Relaxed structures: R-3m Pt3Te4(0001) on I4/mmm ZrH2(112)

5 cells of Pt3Te4(0001) on 4 of ZrH2(112), with [10-10] along [11-1]; the film is strained by −0.7% and −3.8% in the plane and +3.7% along its normal. The learned potential PET-MAD placed the film on the substrate, for up to three pairs of terminations. DFT then relaxed up to 6 Å on each side of the interface, with the rest of the substrate held and the rest of the film rigid, and the same atoms of each slab alone.

The interface (56 H, 15 Pt, 20 Te and 28 Zr atoms), relaxed in r2SCAN+rVV10:
119
Lattice="-6.6601 0 0 -3.33 -9.9221 0 0 0 35.84" pbc="T T F"
H -7.472 -8.737 6.748
H -4.142 -8.737 6.748
H -7.47 -6.147 6.746
H -4.14 -6.147 6.746
H -7.472 -3.776 6.748
H -4.142 -3.776 6.748
H -4.14 -1.186 6.746
H -0.81 -1.186 6.746
Zr -5.793 -4.962 7.151
Zr -2.462 -4.962 7.151
Zr -5.793 -0.001 7.151
Zr -2.462 -0.001 7.151
Zr -7.539 -7.442 8.446
Zr -4.209 -7.442 8.446
Zr -4.209 -2.481 8.446
Zr -0.879 -2.481 8.446
H -9.2 -8.628 8.585
H -5.87 -8.628 8.585
H -5.87 -6.255 8.582
H -2.54 -6.255 8.582
H -5.87 -3.667 8.585
H -2.54 -3.667 8.585
H -5.87 -1.295 8.582
H -2.54 -1.295 8.582
H -7.653 -8.659 10.181
H -4.323 -8.659 10.181
H -7.654 -6.225 10.181
H -4.324 -6.225 10.181
Zr -5.984 -4.961 10.204
Zr -2.654 -4.961 10.204
H -7.653 -3.698 10.181
H -4.323 -3.698 10.181
H -4.324 -1.263 10.181
H -0.994 -1.263 10.181
Zr -5.984 0 10.204
Zr -2.654 0 10.204
H -9.442 -8.682 11.832
H -6.112 -8.682 11.832
Zr -7.777 -7.442 11.832
Zr -4.447 -7.442 11.832
H -6.112 -6.201 11.832
H -2.782 -6.201 11.832
H -6.112 -3.721 11.832
H -2.782 -3.721 11.832
Zr -4.447 -2.481 11.832
Zr -1.117 -2.481 11.832
H -6.112 -1.24 11.832
H -2.782 -1.24 11.832
Zr -2.91 0 13.441
H -7.896 -8.668 13.509
H -4.557 -8.675 13.508
H -7.886 -6.22 13.512
H -4.559 -6.221 13.508
Zr -6.234 -4.957 13.47
Zr -2.905 -4.965 13.47
H -7.893 -3.704 13.506
H -4.56 -3.703 13.511
H -4.563 -1.256 13.511
H -1.224 -1.249 13.51
Zr -6.229 0 13.514
H -6.297 -8.639 15.093
H -6.3 -6.231 15.146
H -2.971 -6.229 15.147
H -6.299 -3.693 15.148
H -2.969 -3.692 15.149
H -2.969 -1.285 15.091
H -2.967 -8.708 15.247
Zr -7.985 -7.455 15.234
Zr -4.625 -7.453 15.235
Zr -4.655 -2.468 15.236
Zr -1.296 -2.47 15.235
H -6.299 -1.216 15.247
Zr -2.998 -0.001 16.615
Zr -6.348 -5.006 16.722
Zr -3.018 -4.918 16.724
H -7.964 -8.74 16.84
H -4.645 -6.173 16.816
H -1.315 -3.752 16.816
H -4.632 -1.187 16.84
H -4.68 -8.712 16.856
H -8.028 -6.173 16.858
H -4.698 -3.751 16.861
H -1.354 -1.213 16.86
Zr -6.341 -0.003 17.005
Te -2.782 -7.959 19.34
Te -6.112 -1.948 19.34
Te -6.136 -5.95 19.449
Te -6.162 -9.916 19.489
Te -2.811 -3.964 19.456
Pt -3.873 -9.917 20.677
Pt -7.233 -7.921 20.723
Pt -3.87 -5.974 20.694
Pt -7.199 -3.942 20.689
Pt -3.905 -1.988 20.724
Pt -8.31 -9.913 22.203
Pt -4.972 -7.943 22.204
Pt -8.292 -5.924 22.199
Pt -4.963 -3.988 22.199
Pt -1.642 -1.969 22.201
Te -6.054 -9.919 23.493
Te -2.715 -7.912 23.464
Te -6.04 -5.963 23.483
Te -2.711 -3.952 23.486
Te -6.043 -1.998 23.459
Te -7.126 -7.942 26.2
Te -3.796 -5.958 26.2
Te -7.126 -3.974 26.2
Te -3.796 -1.989 26.2
Te -0.466 -0.005 26.2
Pt -4.878 -7.942 27.635
Pt -8.209 -5.958 27.635
Pt -4.878 -3.973 27.635
Pt -1.548 -1.989 27.635
Pt -4.878 -0.005 27.635
Te -9.291 -7.943 29.096
Te -5.961 -5.958 29.096
Te -2.631 -3.974 29.096
Te -5.961 -1.989 29.096
Te -2.631 -0.005 29.096

The strained slab of R-3m Pt3Te4(0001) alone (15 Pt and 20 Te atoms), relaxed in r2SCAN+rVV10:
35
Lattice="-6.6601 0 0 -3.33 -9.9221 0 0 0 23.04" pbc="T T F"
Te -2.813 -7.942 6.683
Te -6.143 -5.958 6.683
Te -2.813 -3.973 6.683
Te -6.143 -1.989 6.683
Te -2.813 -0.005 6.683
Pt -7.222 -7.942 7.958
Pt -3.892 -5.957 7.958
Pt -7.222 -3.973 7.958
Pt -3.892 -1.989 7.958
Pt -0.562 -0.004 7.958
Pt -8.29 -9.917 9.464
Pt -4.96 -7.933 9.464
Pt -8.29 -5.948 9.464
Pt -4.96 -3.964 9.464
Pt -1.63 -1.979 9.464
Te -6.037 -9.914 10.749
Te -2.707 -7.93 10.749
Te -6.037 -5.946 10.749
Te -2.707 -3.961 10.749
Te -6.037 -1.977 10.749
Te -3.796 -9.914 13.497
Te -7.126 -7.93 13.497
Te -3.796 -5.945 13.497
Te -7.126 -3.961 13.497
Te -3.796 -1.976 13.497
Pt -8.209 -9.914 14.932
Pt -4.879 -7.93 14.932
Pt -8.209 -5.945 14.932
Pt -4.879 -3.961 14.932
Pt -1.549 -1.976 14.932
Te -5.961 -9.914 16.393
Te -9.291 -7.93 16.393
Te -5.961 -5.946 16.393
Te -2.631 -3.961 16.393
Te -5.961 -1.977 16.393

The interface (56 H, 15 Pt, 20 Te and 28 Zr atoms), relaxed in r2SCAN+rVV10:
119
Lattice="-6.6601 0 0 -3.33 -9.9221 0 0 0 35.84" pbc="T T F"
H -7.472 -8.737 6.787
H -4.142 -8.737 6.787
H -7.47 -6.147 6.786
H -4.14 -6.147 6.786
H -7.472 -3.776 6.787
H -4.142 -3.776 6.787
H -4.14 -1.186 6.786
H -0.81 -1.186 6.786
Zr -5.793 -4.962 7.19
Zr -2.462 -4.962 7.19
Zr -5.793 -0.001 7.19
Zr -2.462 -0.001 7.19
Zr -7.539 -7.442 8.485
Zr -4.209 -7.442 8.485
Zr -4.209 -2.481 8.485
Zr -0.879 -2.481 8.485
H -9.2 -8.628 8.624
H -5.87 -8.628 8.624
H -5.87 -6.255 8.621
H -2.54 -6.255 8.621
H -5.87 -3.667 8.624
H -2.54 -3.667 8.624
H -5.87 -1.295 8.621
H -2.54 -1.295 8.621
H -7.653 -8.659 10.22
H -4.323 -8.659 10.22
H -7.654 -6.225 10.221
H -4.324 -6.225 10.221
Zr -5.984 -4.961 10.244
Zr -2.654 -4.961 10.244
H -7.653 -3.698 10.22
H -4.323 -3.698 10.22
H -4.324 -1.263 10.221
H -0.994 -1.263 10.221
Zr -5.984 0 10.244
Zr -2.654 0 10.244
H -9.442 -8.682 11.871
H -6.112 -8.682 11.871
Zr -7.777 -7.442 11.871
Zr -4.447 -7.442 11.871
H -6.112 -6.201 11.871
H -2.782 -6.201 11.871
H -6.112 -3.721 11.871
H -2.782 -3.721 11.871
Zr -4.447 -2.481 11.871
Zr -1.117 -2.481 11.871
H -6.112 -1.24 11.871
H -2.782 -1.24 11.871
Zr -6.243 -4.965 13.493
Zr -2.911 -4.961 13.514
H -7.899 -3.705 13.55
Zr -6.242 -0.003 13.484
Zr -2.907 -0.004 13.536
H -7.895 -8.672 13.554
H -4.57 -8.667 13.55
H -7.897 -6.225 13.553
H -4.564 -6.222 13.555
H -4.568 -3.703 13.551
H -4.562 -1.261 13.559
H -1.236 -1.262 13.554
H -2.978 -8.661 15.166
H -6.312 -6.228 15.177
H -2.978 -6.228 15.204
H -6.306 -3.69 15.171
H -2.979 -3.718 15.216
H -6.307 -1.279 15.159
H -2.98 -1.244 15.25
H -6.306 -8.694 15.254
Zr -7.972 -7.452 15.287
Zr -4.656 -7.455 15.284
Zr -4.633 -2.484 15.29
Zr -1.332 -2.482 15.282
Zr -6.355 -4.924 16.728
Zr -6.351 -0.028 16.708
Zr -3.017 -5.022 16.793
Zr -6.332 -9.909 16.884
H -8.028 -8.733 16.891
H -4.644 -8.719 16.902
H -7.973 -6.179 16.896
H -4.714 -6.173 16.892
H -4.656 -3.772 16.894
H -1.373 -3.765 16.898
H -4.675 -1.202 16.892
H -1.338 -1.216 16.899
Te -6.301 -8.317 19.509
Te -2.978 -6.194 19.524
Te -2.954 -2.22 19.482
Te -6.303 -4.275 19.563
Te -6.289 -0.29 19.587
Pt -4.074 -8.234 20.971
Pt -7.397 -6.256 20.96
Pt -4.054 -4.25 20.988
Pt -7.415 -2.277 20.985
Pt -4.048 -0.302 21.035
Te -8.485 -8.218 22.426
Te -5.157 -6.257 22.41
Te -1.82 -4.268 22.421
Te -5.161 -2.29 22.444
Te -1.811 -0.296 22.446
Te -6.198 -8.241 25.079
Te -2.868 -6.256 25.079
Te -6.198 -4.272 25.079
Te -2.868 -2.287 25.079
Te -6.198 -0.303 25.079
Pt -3.942 -8.239 26.37
Pt -7.272 -6.255 26.37
Pt -3.942 -4.271 26.37
Pt -7.272 -2.286 26.37
Pt -3.942 -0.302 26.37
Pt -8.357 -8.24 27.875
Pt -5.027 -6.255 27.875
Pt -1.697 -4.271 27.875
Pt -5.027 -2.286 27.875
Pt -1.697 -0.302 27.875
Te -6.101 -8.24 29.153
Te -2.771 -6.255 29.153
Te -6.101 -4.271 29.153
Te -2.771 -2.287 29.153
Te -6.101 -0.302 29.153

The strained slab of R-3m Pt3Te4(0001) alone (15 Pt and 20 Te atoms), relaxed in r2SCAN+rVV10:
35
Lattice="-6.6601 0 0 -3.33 -9.9221 0 0 0 23.04" pbc="T T F"
Te -6.239 -8.291 6.716
Te -2.909 -6.306 6.716
Te -6.239 -4.322 6.715
Te -2.909 -2.337 6.716
Te -6.239 -0.353 6.715
Pt -3.991 -8.292 8.157
Pt -7.322 -6.308 8.157
Pt -3.992 -4.323 8.157
Pt -7.322 -2.339 8.157
Pt -3.992 -0.354 8.157
Te -8.407 -8.292 9.576
Te -5.077 -6.308 9.575
Te -1.747 -4.324 9.575
Te -5.077 -2.339 9.576
Te -1.747 -0.355 9.575
Te -6.154 -8.284 12.317
Te -2.824 -6.3 12.317
Te -6.154 -4.316 12.317
Te -2.824 -2.331 12.317
Te -6.154 -0.347 12.317
Pt -3.898 -8.283 13.608
Pt -7.228 -6.299 13.608
Pt -3.898 -4.314 13.608
Pt -7.228 -2.33 13.608
Pt -3.898 -0.346 13.608
Pt -8.313 -8.284 15.113
Pt -4.983 -6.299 15.113
Pt -1.653 -4.315 15.113
Pt -4.983 -2.33 15.113
Pt -1.653 -0.346 15.113
Te -6.057 -8.284 16.391
Te -2.727 -6.299 16.391
Te -6.057 -4.315 16.391
Te -2.727 -2.33 16.391
Te -6.057 -0.346 16.391
